Relaxed point defects in BeZnHg2S4 (I-4)

Each is one defect in a periodic cell, named by the atoms that it adds and removes. Nearby atoms may have rearranged, and its site needn't be the most stable one. Unless it was free, the lattice is the bulk crystal's, which may come from another functional.

S in place of one Be atom (Be5Hg12S25Zn6, charge +4), relaxed in r2SCAN:
48
Lattice="2.7871 -8.3613 -5.358 2.7871 8.3613 -5.358 8.3613 -2.7871 5.358" pbc="T T T"
Zn 5.586 2.846 -7.951
Zn 5.681 -2.719 -7.937
Hg 8.545 -0.218 -7.821
S 4.095 -3.828 -6.623
S 4.074 1.762 -6.598
S 7.036 -1.623 -6.49
Hg 5.79 -5.348 -5.593
Be 8.357 -2.734 -5.296
Hg 5.493 0.072 -5.264
Hg 10.85 0.325 -5.098
Hg 5.716 5.305 -5.095
S 13.227 -2.204 -4.676
S 3.849 -1.472 -4.094
S 9.51 -1.463 -4.055
S 7.226 1.526 -4.105
S 3.824 4.148 -4.064
S 3.874 -7.16 -3.963
S 7.272 -4.017 -4.05
S 12.702 -4.038 -3.958
Zn 8.21 5.322 -2.86
Zn 2.808 0.08 -2.761
Hg 11.176 2.624 -2.771
Zn 8.355 -5.527 -2.696
Hg 5.582 -2.676 -2.725
Zn 8.311 0.021 -2.696
Hg 5.521 2.736 -2.705
Hg 10.904 -2.687 -2.303
S 1.134 -1.001 -1.468
S 6.789 -6.612 -1.359
S 4.311 -4.403 -1.318
S 6.853 -1.054 -1.268
S 9.81 1.15 -1.261
S 9.746 -4.509 -1.173
S 4.212 1.1 -1.228
S 6.847 4.525 -1.244
Hg 8.119 2.644 -0.278
Be 5.512 -5.563 -0.053
Be 11.126 -5.545 0.006
Hg 8.244 -2.733 0.006
Be 5.56 -0.012 -0.011
Be 11.122 0.049 -0.014
S 10.098 -6.96 1.196
S 6.709 -4.355 1.214
S 10.02 -1.278 1.195
S 4.469 -1.338 1.254
S 6.598 1.277 1.299
Hg 8.571 0.31 2.385
S 7.975 -2.45 3.946

S in place of one Be atom (Be5Hg12S25Zn6, charge -2), loosely relaxed in r2SCAN:
48
Lattice="2.7871 -8.3613 -5.358 2.7871 8.3613 -5.358 8.3613 -2.7871 5.358" pbc="T T T"
Hg 8.143 -0.138 -8.209
Zn 5.589 -2.91 -7.913
S 4.129 1.707 -6.636
S 7.091 -1.719 -6.534
S 4.154 -3.946 -6.445
S 12.147 -1.688 -5.449
Hg 5.607 0.057 -5.366
Be 2.806 -2.806 -5.269
Be 8.425 -2.754 -5.277
Be 2.84 2.766 -5.334
Be 8.319 2.776 -5.343
Hg 5.648 -5.682 -5.051
S 3.878 -7.056 -4.125
S 7.285 -4.058 -4.06
S 3.969 -1.466 -4.09
S 7.262 1.484 -4.037
S 3.939 4.048 -4.047
S 12.901 -4.209 -3.884
S 9.373 -1.508 -3.908
Zn 2.82 -5.566 -2.752
Hg 11.18 -2.841 -2.684
Zn 8.404 -5.508 -2.637
Hg 5.605 -2.743 -2.626
Zn 2.808 -0.06 -2.622
Zn 8.348 0.012 -2.556
Hg 5.61 2.861 -2.56
S 6.672 -6.543 -1.439
S 4.289 -4.478 -1.26
S 9.859 -4.485 -1.171
S 1.356 -1.115 -1.206
S 4.306 1.111 -1.236
S 9.877 1.12 -1.207
S 6.965 4.497 -1.194
S 6.875 -1.111 -1.142
Hg 8.026 -8.152 -0.38
Hg 2.766 -2.817 -0.217
Hg 8.387 -2.808 0.126
Be 5.545 0.003 0.054
Hg 8.493 2.828 0.183
S 6.684 -4.382 1.231
S 10.034 -6.849 1.27
S 4.431 -1.304 1.266
S 10.11 -1.314 1.275
S 6.657 1.34 1.29
Zn 5.52 -2.847 2.539
Hg 8.458 0.203 2.705
Hg 8.484 -5.551 2.753
S 7.448 -1.979 3.468

S in place of one Be atom (Be5Hg12S25Zn6, charge -4), loosely relaxed in r2SCAN:
48
Lattice="2.7871 -8.3613 -5.358 2.7871 8.3613 -5.358 8.3613 -2.7871 5.358" pbc="T T T"
Hg 8.152 -0.051 -8.115
Zn 5.59 -2.94 -7.956
S 4.159 1.731 -6.802
S 7.022 -1.737 -6.555
S 4.151 -3.97 -6.468
S 12.199 -1.682 -5.808
Hg 5.388 -0.015 -5.44
Be 3.013 2.838 -5.412
Be 2.768 -2.805 -5.314
Be 8.287 -2.789 -5.227
Be 8.116 2.732 -5.216
Hg 5.683 -5.716 -5.044
S 3.846 -7.017 -4.077
S 3.981 -1.6 -4.073
S 7.028 1.329 -4.079
S 2.251 1.594 -4.067
S 4.081 4.153 -4.097
S 12.912 -4.331 -4.024
S 7.172 -4.031 -3.953
S 9.238 -1.447 -3.96
S 9.017 3.727 -3.744
Hg 11.384 -2.535 -3.284
Zn 2.876 -5.435 -2.745
Zn 2.928 -0.062 -2.664
Zn 8.368 -5.459 -2.564
Zn 8.265 0.048 -2.517
Hg 5.589 2.817 -2.539
Hg 5.614 -2.701 -2.385
Zn 8.361 5.618 -2.345
S 1.328 -1.031 -1.369
S 6.641 -6.468 -1.288
S 9.992 -4.393 -1.304
S 9.901 1.092 -1.214
S 4.183 -4.392 -1.139
S 6.885 -1.054 -1.057
S 4.324 1.063 -1.123
S 6.807 4.404 -1.014
Hg 8.05 -8.165 -0.422
Hg 2.715 -2.514 -0.032
Hg 8.786 -2.908 0.179
Be 5.572 0 0.206
Hg 8.393 2.579 0.312
S 10 -6.827 1.236
S 4.443 -1.307 1.46
S 6.601 1.305 1.488
S 7.684 -2.112 2.146
Hg 8.361 -5.455 2.603
Hg 8.632 -0.147 3.026

S in place of one Be atom (Be5Hg12S25Zn6, charge +3, atomic moments summing to 0.7 μB), relaxed in r2SCAN:
48
Lattice="2.7871 -8.3613 -5.358 2.7871 8.3613 -5.358 8.3613 -2.7871 5.358" pbc="T T T"
Zn 5.533 -2.8 -7.96
Zn 5.558 2.955 -7.88
Hg 8.45 -0.118 -7.764
S 4.059 1.706 -6.677
S 4.046 -3.924 -6.564
S 6.996 -1.689 -6.574
Hg 5.775 -5.417 -5.535
Be 8.339 -2.757 -5.352
Hg 5.526 0.068 -5.36
Be 8.3 2.836 -5.363
Hg 10.882 0.295 -5
Hg 5.578 5.437 -5.032
S 13.481 -1.957 -4.773
S 7.287 -4.041 -4.059
S 3.9 -1.49 -4.149
S 9.476 -1.492 -4.082
S 7.228 1.507 -4.123
S 3.797 4.073 -4.073
S 12.605 -4.286 -3.977
S 4.058 -6.856 -3.914
Zn 8.054 5.337 -2.924
Zn 2.844 0.02 -2.8
Zn 8.347 -5.553 -2.663
Hg 5.562 -2.748 -2.73
Zn 8.295 -0.004 -2.706
Hg 5.543 2.742 -2.715
Hg 11.054 2.693 -2.684
Hg 11.057 -2.859 -2.55
S 1.253 -1.062 -1.435
S 6.804 -6.597 -1.281
S 6.829 -1.081 -1.282
S 4.231 1.092 -1.276
S 9.778 1.093 -1.272
S 6.839 4.477 -1.25
S 9.752 -4.492 -1.185
S 4.268 -4.328 -1.205
Hg 8.284 -2.73 -0.058
Be 11.126 -0.007 -0.072
Hg 8.214 2.695 -0.083
Be 11.099 -5.551 0.007
Be 5.542 -0.014 -0.036
S 6.691 -4.276 1.246
S 10.043 -1.313 1.176
S 10.042 -6.861 1.279
S 4.395 -1.26 1.272
S 6.574 1.249 1.305
Hg 8.58 0.287 2.359
S 8.209 -2.34 3.997

S in place of one Be atom (Be5Hg12S25Zn6, charge +1, atomic moments summing to 0.7 μB), loosely relaxed in r2SCAN:
48
Lattice="2.7871 -8.3613 -5.358 2.7871 8.3613 -5.358 8.3613 -2.7871 5.358" pbc="T T T"
Hg 8.521 -0.186 -7.959
Zn 5.541 2.872 -7.961
Zn 5.667 -2.883 -7.94
S 4.098 -3.945 -6.583
S 7.077 -1.678 -6.566
S 4.088 1.695 -6.596
Hg 5.77 -5.525 -5.575
Be 8.316 2.801 -5.358
Be 2.783 -2.829 -5.325
Be 8.386 -2.78 -5.321
Hg 5.567 0.019 -5.321
Be 2.797 2.798 -5.343
S 13.204 -2.236 -4.682
S 7.266 -4.068 -4.076
S 3.923 -1.516 -4.131
S 9.5 -1.464 -4.086
S 7.26 1.476 -4.1
S 3.914 4.1 -4.1
S 3.864 -7.055 -3.998
S 12.648 -4.233 -3.804
Zn 8.359 -5.567 -2.686
Hg 5.586 -2.768 -2.667
Zn 2.789 -0.092 -2.695
Zn 8.365 0.005 -2.67
Hg 5.601 2.814 -2.733
Zn 8.319 5.541 -2.74
Hg 10.915 -2.719 -2.407
S 9.719 -9.8 -1.453
S 6.773 -6.622 -1.346
S 6.894 -1.1 -1.256
S 1.282 -1.025 -1.273
S 4.312 1.065 -1.313
S 9.879 1.117 -1.277
S 6.888 4.486 -1.251
S 9.775 -4.538 -1.169
S 4.263 -4.425 -1.237
Hg 2.701 -2.717 -0.187
Hg 8.331 2.733 -0.142
Hg 8.227 -8.192 0.005
Be 5.595 -0.001 -0.005
Hg 8.291 -2.783 0.102
S 4.469 -1.337 1.186
S 10.084 -1.341 1.233
S 10.019 -6.903 1.26
S 6.664 -4.322 1.282
S 6.664 1.322 1.251
Hg 8.485 0.085 2.497
Hg 8.449 -5.494 2.732

S in place of one Be atom (Be5Hg12S25Zn6, charge -1, atomic moments summing to 0.7 μB), loosely relaxed in r2SCAN:
48
Lattice="2.7871 -8.3613 -5.358 2.7871 8.3613 -5.358 8.3613 -2.7871 5.358" pbc="T T T"
Hg 8.188 -0.117 -8.15
Zn 5.582 -2.918 -7.889
S 4.105 1.686 -6.628
S 4.112 -3.975 -6.451
S 7.086 -1.725 -6.542
S 12.322 -1.717 -5.526
Hg 5.595 0.036 -5.373
Be 8.321 2.748 -5.365
Be 2.792 -2.795 -5.278
Be 8.424 -2.763 -5.296
Be 2.832 2.764 -5.345
Hg 5.61 -5.69 -5.116
S 3.836 -7.042 -4.06
S 7.275 -4.067 -4.067
S 3.957 -1.473 -4.097
S 7.261 1.467 -4.057
S 9.476 -1.485 -3.999
S 3.926 4.042 -4.046
S 12.898 -4.248 -3.891
Zn 8.212 5.426 -2.867
Zn 2.827 -5.554 -2.658
Hg 11.194 -2.882 -2.682
Zn 8.358 -5.537 -2.64
Hg 5.591 -2.765 -2.637
Zn 2.81 -0.057 -2.645
Zn 8.385 0.001 -2.618
Hg 5.597 2.797 -2.605
Hg 11.171 2.901 -2.481
S 6.738 -6.656 -1.374
S 4.281 -4.45 -1.22
S 9.838 -4.505 -1.189
S 6.893 -1.106 -1.198
S 1.359 -1.05 -1.194
S 4.289 1.104 -1.236
S 9.867 1.108 -1.214
S 6.94 4.465 -1.209
Hg 2.706 -2.792 -0.125
Hg 8.244 -7.957 0.002
Be 5.557 -0.013 0.018
Hg 8.386 -2.802 0.072
Hg 8.475 2.828 0.164
S 6.686 -4.385 1.208
S 4.429 -1.304 1.254
S 10.097 -1.315 1.264
S 6.625 1.348 1.251
S 10.059 -6.763 1.405
Hg 8.485 0.276 2.556
S 7.404 -1.939 3.353

Hg in place of one S atom (Be6Hg13S23Zn6, charge +2), loosely relaxed in r2SCAN:
48
Lattice="2.7871 -8.3613 -5.358 2.7871 8.3613 -5.358 8.3613 -2.7871 5.358" pbc="T T T"
Zn 5.572 -2.783 -8.055
S 4.102 -3.884 -6.631
S 7.076 -1.65 -6.627
S 4.082 1.698 -6.629
Hg 5.292 -0.228 -5.647
Hg 5.518 -5.562 -5.308
Be 8.342 -2.772 -5.333
Be 2.806 2.79 -5.321
S 3.87 -7.079 -4.113
S 7.264 -4.103 -4.109
S 12.824 -4.091 -4.107
S 3.841 -1.53 -4.067
S 9.455 -1.432 -4.121
Hg 7.23 1.495 -4.076
S 3.933 4.12 -4.117
Hg 5.592 -2.781 -2.768
Hg 5.571 -8.32 -2.733
Zn 2.8 -5.596 -2.7
Zn 8.413 -5.568 -2.704
Hg 11.131 -2.794 -2.746
Zn 2.763 -0.001 -2.676
Zn 8.563 -0.301 -2.37
Hg 5.275 2.97 -2.352
S 9.845 -10.057 -1.282
S 6.915 -6.684 -1.289
S 9.865 -4.453 -1.27
S 4.258 -4.449 -1.276
S 1.286 -1.117 -1.28
S 6.844 -1.178 -1.218
S 4.244 1.053 -1.221
S 9.885 1.13 -1.229
S 6.89 4.491 -1.238
Be 5.857 -5.247 -0.322
Hg 8.44 -8.37 -0.002
Be 11.139 -5.601 -0.019
Hg 8.442 -2.796 0.046
Hg 2.813 -2.711 0.006
Be 5.588 -0.009 0.029
Be 11.134 5.555 -0.03
Hg 8.356 2.77 0.067
S 10.053 -6.891 1.253
S 6.683 -4.285 1.266
S 4.472 -1.287 1.282
S 10.063 -1.281 1.283
S 6.698 1.285 1.259
Hg 8.407 -5.593 2.648
Zn 5.564 -2.775 2.669
Hg 8.368 0 2.704

Hg in place of one S atom (Be6Hg13S23Zn6, charge -2), loosely relaxed in r2SCAN:
48
Lattice="2.7871 -8.3613 -5.358 2.7871 8.3613 -5.358 8.3613 -2.7871 5.358" pbc="T T T"
Zn 5.642 -2.843 -8.092
Hg 8.234 0.049 -7.944
S 7.02 -1.688 -6.672
S 4.061 -3.863 -6.635
S 4.089 1.787 -6.627
Hg 5.579 -5.565 -5.425
Be 8.321 -2.693 -5.442
Hg 10.986 -0.041 -5.417
Be 13.887 -2.779 -5.307
Be 2.883 2.853 -5.315
Hg 5.584 5.436 -5.139
Hg 7.425 1.322 -4.906
Hg 5.227 -0.115 -4.741
S 7.249 -4.02 -4.203
S 3.859 -7.001 -4.115
S 9.276 -1.326 -4.056
S 12.817 -4.01 -3.985
S 3.427 -1.744 -3.889
S 4.012 3.936 -3.946
Zn 8.535 -5.482 -2.938
Hg 5.583 -2.653 -2.851
Zn 2.774 -5.513 -2.685
Hg 11.121 -2.551 -2.668
Zn 8.356 5.562 -2.691
Zn 2.659 -0.018 -2.538
Zn 8.232 0.125 -2.432
Hg 6.449 2.093 -2.363
S 7.082 -6.574 -1.578
S 4.343 -4.353 -1.375
S 9.857 -4.399 -1.363
S 9.836 -10.038 -1.269
S 6.841 -1.226 -1.164
S 4.19 1.04 -1.193
S 9.887 1.151 -1.154
S 6.894 4.582 -1.215
S 1.224 -1.17 -1.129
Be 5.88 -5.37 -0.376
Be 10.991 -5.638 -0.076
Be 5.497 -0.069 0.019
Hg 8.456 2.957 -0.037
Hg 8.453 -2.802 0.149
S 6.766 1.27 1.131
S 9.889 -6.98 1.153
S 6.716 -4.295 1.224
S 4.431 -1.306 1.323
S 10.091 -1.273 1.312
Hg 8.409 -5.6 2.694
Hg 8.335 0.017 2.68

Hg in place of one S atom (Be6Hg13S23Zn6, charge -4), loosely relaxed in r2SCAN:
48
Lattice="2.7871 -8.3613 -5.358 2.7871 8.3613 -5.358 8.3613 -2.7871 5.358" pbc="T T T"
Zn 5.622 -2.86 -7.98
Hg 8.46 -0.036 -7.787
S 4.072 -3.901 -6.556
S 6.926 -1.589 -6.575
S 4.035 1.819 -6.645
Be 8.275 -2.628 -5.403
Hg 5.556 -5.699 -5.259
Be 2.801 8.264 -5.349
Be 2.884 2.824 -5.205
Hg 5.303 5.467 -5.19
Hg 5.716 0.503 -4.856
Hg 8.548 1.156 -4.63
S 7.249 -4.026 -4.299
S 3.819 -7.138 -4.072
S 3.741 -1.503 -4.128
S 12.815 -4.137 -4.048
S 9.174 -1.568 -3.764
S 3.988 3.888 -3.794
Hg 5.566 -2.714 -2.926
Zn 2.725 -5.519 -2.759
Zn 8.468 -5.466 -2.796
Hg 11.255 -2.583 -2.797
Hg 11.053 2.562 -2.828
Zn 2.736 -0.138 -2.577
Hg 6.57 1.981 -2.448
Zn 8.328 -0.058 -2.19
S 6.425 -5.97 -2.037
S 9.898 -4.428 -1.329
S 4.067 -4.22 -1.304
S 1.193 -1.271 -1.261
S 4.174 0.998 -1.195
S 6.834 4.695 -1.228
S 6.741 -1.275 -1.089
S 9.889 1.166 -0.997
Hg 8 -8.479 -0.651
Be 5.679 -5.107 -0.404
Be 11.061 -5.608 0.018
Hg 8.212 2.941 -0.05
Hg 8.522 -2.804 0.094
Be 5.41 -0.088 0.067
S 9.924 -6.97 1.101
S 6.677 -4.176 1.194
S 4.349 -1.369 1.278
S 6.653 1.235 1.272
S 10.088 -1.298 1.356
Zn 5.563 -2.719 2.698
Hg 8.345 0.031 2.778
S 7.247 -1.855 3.999

Hg in place of one S atom (Be6Hg13S23Zn6, charge +1, atomic moments summing to 0.6 μB), loosely relaxed in r2SCAN:
48
Lattice="2.7871 -8.3613 -5.358 2.7871 8.3613 -5.358 8.3613 -2.7871 5.358" pbc="T T T"
Zn 5.562 -2.777 -8.058
Hg 8.288 -0.029 -8.019
Zn 5.571 2.756 -8.05
S 4.061 1.707 -6.658
S 4.093 -3.899 -6.641
S 7.052 -1.719 -6.638
Be 8.333 -2.793 -5.386
Be 2.823 2.786 -5.365
Hg 5.51 -5.57 -5.295
Hg 11.171 -0.034 -5.338
Hg 5.494 -0.032 -5.247
S 3.923 4.128 -4.151
S 3.873 -7.089 -4.109
S 7.252 -4.104 -4.122
S 12.81 -4.1 -4.116
S 3.759 -1.577 -4.065
S 9.435 -1.476 -4.129
Hg 7.352 1.6 -3.989
Hg 5.568 -2.74 -2.803
Zn 8.391 -5.579 -2.727
Hg 11.179 -2.782 -2.696
Zn 2.754 -0.023 -2.681
Zn 8.558 -0.278 -2.41
Hg 5.248 2.972 -2.398
S 9.838 -10.058 -1.282
S 6.9 -6.69 -1.305
S 4.276 -4.458 -1.281
S 9.846 -4.47 -1.299
S 1.276 -1.119 -1.269
S 6.897 4.472 -1.269
S 6.853 -1.173 -1.235
S 4.241 1.053 -1.235
S 9.887 1.131 -1.237
Be 5.867 -5.253 -0.299
Be 11.11 -5.618 -0.045
Hg 2.84 -2.723 -0.011
Be 5.591 -0.009 0.013
Hg 8.355 2.772 -0.001
Be 11.122 5.55 -0.02
Hg 8.472 -2.782 0.063
S 10.031 -6.923 1.225
S 6.727 -4.245 1.246
S 6.699 1.284 1.242
S 4.463 -1.269 1.277
S 10.085 -1.262 1.284
Hg 8.424 -5.605 2.642
Zn 5.567 -2.764 2.647
Hg 8.356 -0.006 2.693

Hg in place of one S atom (Be6Hg13S23Zn6, charge -1, atomic moments summing to 0.6 μB), loosely relaxed in r2SCAN:
48
Lattice="2.7871 -8.3613 -5.358 2.7871 8.3613 -5.358 8.3613 -2.7871 5.358" pbc="T T T"
Zn 5.612 -2.899 -8.11
Hg 8.248 0.042 -7.979
S 7.017 -1.729 -6.697
S 4.008 1.808 -6.707
S 4.067 -3.882 -6.623
Hg 5.616 -5.567 -5.449
Be 8.316 -2.7 -5.399
Hg 11.066 -0.019 -5.375
Be 13.91 -2.78 -5.315
Hg 5.183 -0.123 -5.288
Be 2.852 2.838 -5.285
Hg 5.521 5.469 -5.105
Hg 7.392 1.26 -4.878
S 7.259 -4.033 -4.158
S 3.882 -7.004 -4.121
S 9.271 -1.285 -4.057
S 12.835 -4.025 -3.995
S 3.641 -1.619 -3.984
S 4.02 3.892 -3.931
Zn 8.507 -5.5 -2.857
Hg 5.606 -2.695 -2.794
Hg 11.068 -2.619 -2.759
Zn 2.797 -5.525 -2.706
Zn 8.339 5.587 -2.662
Hg 11.16 2.766 -2.644
Zn 2.707 -0.022 -2.55
Zn 8.251 0.121 -2.38
Hg 6.475 2.111 -2.354
S 7.031 -6.581 -1.481
S 4.291 -4.355 -1.334
S 9.871 -4.405 -1.326
S 9.839 -10.033 -1.247
S 1.253 -1.161 -1.159
S 4.226 1.053 -1.21
S 6.876 4.586 -1.2
S 6.838 -1.217 -1.142
S 9.878 1.167 -1.115
Be 5.843 -5.306 -0.364
Be 11.055 -5.615 -0.048
Be 5.49 -0.057 0.041
Hg 8.406 2.947 0.014
Hg 8.434 -2.818 0.133
S 9.946 -6.904 1.203
S 6.734 1.268 1.188
S 6.67 -4.299 1.255
S 4.414 -1.301 1.329
S 10.078 -1.298 1.317
Hg 8.343 0.006 2.684

Hg in place of one S atom (Be6Hg13S23Zn6, charge -3, atomic moments summing to 0.7 μB), loosely relaxed in r2SCAN:
48
Lattice="2.7871 -8.3613 -5.358 2.7871 8.3613 -5.358 8.3613 -2.7871 5.358" pbc="T T T"
Zn 5.638 -2.871 -8.032
Hg 8.407 -0.034 -7.83
S 4.088 -3.878 -6.582
S 6.98 -1.638 -6.615
S 4.039 1.816 -6.646
Be 8.3 -2.683 -5.406
Hg 5.545 -5.69 -5.272
Be 2.868 2.836 -5.227
Hg 5.32 5.525 -5.186
Hg 5.68 0.413 -4.983
Hg 8.392 1.049 -4.715
S 7.229 -4.035 -4.288
S 3.792 -7.11 -4.093
S 12.816 -4.128 -4.052
S 3.799 -1.448 -4.124
S 9.2 -1.609 -3.787
S 4.006 3.888 -3.847
Hg 5.571 -2.737 -2.899
Zn 8.488 -5.454 -2.834
Hg 11.089 2.634 -2.755
Zn 2.748 -5.521 -2.744
Hg 11.246 -2.646 -2.726
Zn 8.326 5.589 -2.677
Zn 2.744 -0.082 -2.581
Hg 6.572 1.933 -2.472
Zn 8.326 -0.113 -2.208
S 6.476 -6.073 -2.043
S 9.876 -4.428 -1.306
S 4.08 -4.223 -1.302
S 1.183 -1.188 -1.26
S 6.822 4.612 -1.253
S 4.2 1.027 -1.201
S 6.74 -1.289 -1.071
S 9.877 1.149 -1.046
Be 5.665 -5.165 -0.436
Hg 8.109 -8.288 -0.331
Be 11.118 -5.555 -0.007
Hg 8.252 2.929 -0.046
Be 11.095 5.537 0.003
Hg 8.468 -2.826 0.131
Be 5.427 -0.067 0.074
S 10.006 -6.856 1.175
S 6.631 -4.271 1.202
S 4.357 -1.339 1.312
S 10.064 -1.292 1.345
S 6.681 1.245 1.26
Hg 8.351 0.021 2.783
S 7.094 -1.762 4.047

Zn in place of one S atom (Be6Hg12S23Zn7, charge +2), loosely relaxed in r2SCAN:
48
Lattice="2.7871 -8.3613 -5.358 2.7871 8.3613 -5.358 8.3613 -2.7871 5.358" pbc="T T T"
Zn 5.535 -2.749 -8.034
Zn 5.564 2.783 -8.02
S 4.088 -3.872 -6.612
S 7.081 -1.667 -6.598
S 4.092 1.775 -6.551
Be 8.336 -2.865 -5.414
Be 2.796 -2.737 -5.369
Hg 5.539 -5.574 -5.349
Zn 8.135 0.09 -5.345
Hg 5.839 0.812 -4.656
S 3.897 -1.34 -4.251
S 3.81 -7.047 -4.142
S 7.237 -4.114 -4.104
S 12.766 -4.1 -4.11
S 9.456 -1.437 -4.144
S 3.879 4.131 -4.109
Hg 5.436 -8.507 -3.017
Hg 5.481 -2.673 -2.941
Zn 8.385 -5.584 -2.742
Zn 2.737 -0.068 -2.725
Zn 8.307 5.548 -2.705
Hg 5.33 2.853 -2.509
Zn 8.532 -0.335 -2.359
Hg 11.453 -2.919 -2.326
S 4.292 -4.407 -1.352
S 9.783 -4.476 -1.268
S 6.799 -1.202 -1.254
S 1.265 -1.132 -1.271
S 9.805 1.152 -1.251
S 6.869 4.4 -1.296
S 6.789 -6.804 -1.207
S 4.211 1.034 -1.247
Be 5.818 -5.235 -0.338
Hg 2.778 -2.804 -0.062
Be 5.562 -0.024 -0.007
Be 11.101 0.042 0.003
Be 11.1 5.538 -0.034
Hg 8.667 -8.433 0.086
Hg 8.366 -2.777 0.07
Hg 8.282 2.748 0.052
S 4.468 -1.35 1.218
S 10.083 -6.815 1.294
S 6.638 -4.318 1.265
S 10.026 -1.28 1.267
S 6.645 1.237 1.284
Hg 8.355 -5.586 2.661
Hg 8.398 0.024 2.704
S 7.053 -1.739 4.024

Zn in place of one S atom (Be6Hg12S23Zn7, charge +4), loosely relaxed in r2SCAN:
48
Lattice="2.7871 -8.3613 -5.358 2.7871 8.3613 -5.358 8.3613 -2.7871 5.358" pbc="T T T"
Zn 5.469 -2.79 -8.144
Zn 5.584 2.844 -7.952
S 4.063 -3.816 -6.622
S 7.07 -1.615 -6.557
S 4.075 1.739 -6.588
Zn 8.686 -0.181 -5.864
Hg 5.235 -0.195 -5.595
Hg 5.509 -5.497 -5.412
Be 2.774 2.799 -5.28
Be 8.281 -2.862 -5.225
S 3.732 -6.947 -4.152
S 12.768 -4.057 -4.132
S 9.447 -1.418 -4.096
S 3.912 4.129 -4.09
S 7.192 -4.145 -4.033
S 3.833 -1.5 -4.027
Hg 5.557 -8.234 -3.398
Zn 8.448 -5.566 -2.731
Hg 5.548 -2.773 -2.723
Hg 11.228 -2.88 -2.556
Zn 2.748 0.016 -2.639
Hg 11.079 2.838 -2.613
Zn 8.248 5.542 -2.618
Zn 8.613 -0.359 -2.268
Hg 5.219 3.012 -2.316
S 6.882 -6.686 -1.201
S 4.256 -4.437 -1.206
S 9.779 -4.437 -1.218
S 6.82 -1.165 -1.229
S 1.276 -1.092 -1.234
S 4.239 1.07 -1.206
S 9.866 1.139 -1.183
S 6.826 4.482 -1.164
Be 5.847 -5.195 -0.266
Hg 8.921 -8.369 0.042
Be 11.117 -5.536 0.023
Hg 2.758 -2.753 -0.042
Be 5.604 0.007 0.014
Be 11.094 5.568 -0.041
Hg 8.335 -2.774 0.131
Hg 8.305 2.752 0.059
S 6.61 -4.273 1.342
S 4.506 -1.336 1.254
S 10.054 -1.309 1.287
S 6.681 1.267 1.286
S 10.06 -6.75 1.397
Hg 8.43 0.035 2.641
S 7.067 -1.732 3.992

Zn in place of one S atom (Be6Hg12S23Zn7, charge -2), loosely relaxed in r2SCAN:
48
Lattice="2.7871 -8.3613 -5.358 2.7871 8.3613 -5.358 8.3613 -2.7871 5.358" pbc="T T T"
Zn 5.624 -2.864 -8.143
Hg 8.237 -0.004 -7.978
S 4.065 -3.889 -6.675
S 6.977 -1.702 -6.696
S 4.024 1.79 -6.719
Hg 5.606 -5.573 -5.472
Be 8.291 -2.705 -5.467
Be 2.883 2.833 -5.31
Hg 5.59 5.384 -5.161
Hg 5.461 0.2 -4.955
Zn 7.71 1.171 -4.653
S 3.884 -7.03 -4.156
S 7.242 -4.025 -4.196
S 3.647 -1.571 -4.096
S 9.242 -1.254 -4.127
S 12.815 -4.034 -4.049
S 4.026 3.9 -3.946
Zn 8.489 -5.51 -2.925
Hg 5.516 -2.69 -2.845
Zn 2.796 -5.551 -2.721
Hg 11.079 -2.613 -2.722
Hg 11.176 2.726 -2.667
Zn 8.343 5.53 -2.707
Zn 2.728 -0.076 -2.583
Hg 6.461 1.968 -2.493
Zn 8.307 0.049 -2.332
S 7.04 -6.629 -1.563
S 4.338 -4.446 -1.356
S 9.837 -4.412 -1.377
S 9.841 -10.069 -1.296
S 6.835 4.541 -1.275
S 6.84 -1.274 -1.164
S 1.271 -1.202 -1.179
S 4.224 1.028 -1.218
S 9.888 1.163 -1.102
Be 5.819 -5.501 -0.331
Hg 8.297 -8.376 -0.077
Be 11.061 -5.598 -0.101
Be 5.508 -0.095 0.007
Hg 8.366 2.96 -0.047
Be 11.131 5.555 0.003
Hg 8.427 -2.856 0.228
S 6.744 1.244 1.14
S 9.972 -6.918 1.163
S 6.681 -4.371 1.226
S 4.424 -1.336 1.297
S 10.115 -1.3 1.305
Hg 8.351 -0.011 2.642

Zn in place of one S atom (Be6Hg12S23Zn7, charge -4), loosely relaxed in r2SCAN:
48
Lattice="2.7871 -8.3613 -5.358 2.7871 8.3613 -5.358 8.3613 -2.7871 5.358" pbc="T T T"
Zn 5.796 -2.895 -8.039
Hg 8.218 -0.061 -7.995
S 4.163 -3.934 -6.756
S 4.025 1.751 -6.697
S 7.053 -1.695 -6.513
Hg 6.323 1.027 -5.51
Hg 5.535 -5.551 -5.324
Be 8.369 -2.791 -5.307
Be 2.878 2.8 -5.186
Hg 5.646 5.302 -5.172
Hg 10.33 1.005 -4.484
S 3.88 -1.358 -4.369
S 8.208 4.002 -4.311
S 3.857 -7.113 -4.163
S 7.219 -4.073 -4.13
S 12.986 -4.147 -4.033
S 9.388 -1.581 -3.931
S 4.131 3.837 -3.867
Zn 8.087 1.827 -3.806
Zn 2.517 -5.582 -2.964
Hg 5.606 -2.412 -2.986
Zn 8.438 -5.575 -2.822
Hg 11.244 -2.807 -2.73
Zn 2.789 -0.137 -2.711
Zn 8.23 5.561 -2.491
Hg 6.115 1.862 -2.359
Zn 8.495 -0.17 -2.246
S 4.004 -4.211 -1.864
S 6.713 -6.452 -1.613
S 9.925 -4.519 -1.429
S 9.829 -10.195 -1.216
S 1.446 -1.249 -1.137
S 4.17 0.927 -1.098
S 6.82 4.397 -1.109
S 6.867 -1.338 -1.038
S 9.987 1.138 -1.032
Be 5.29 -5.273 -0.753
Be 11.194 -5.604 -0.168
Be 0.051 -0.111 -0.068
Hg 8.468 2.827 -0.02
Be 5.534 -0.123 0.134
Hg 8.215 -3.194 0.34
S 10.061 -7.115 0.719
S 10.111 -1.327 1.326
S 6.735 1.206 1.251
S 4.409 -1.295 1.417
Hg 8.53 -5.043 2.233
Hg 8.325 -0.207 2.761
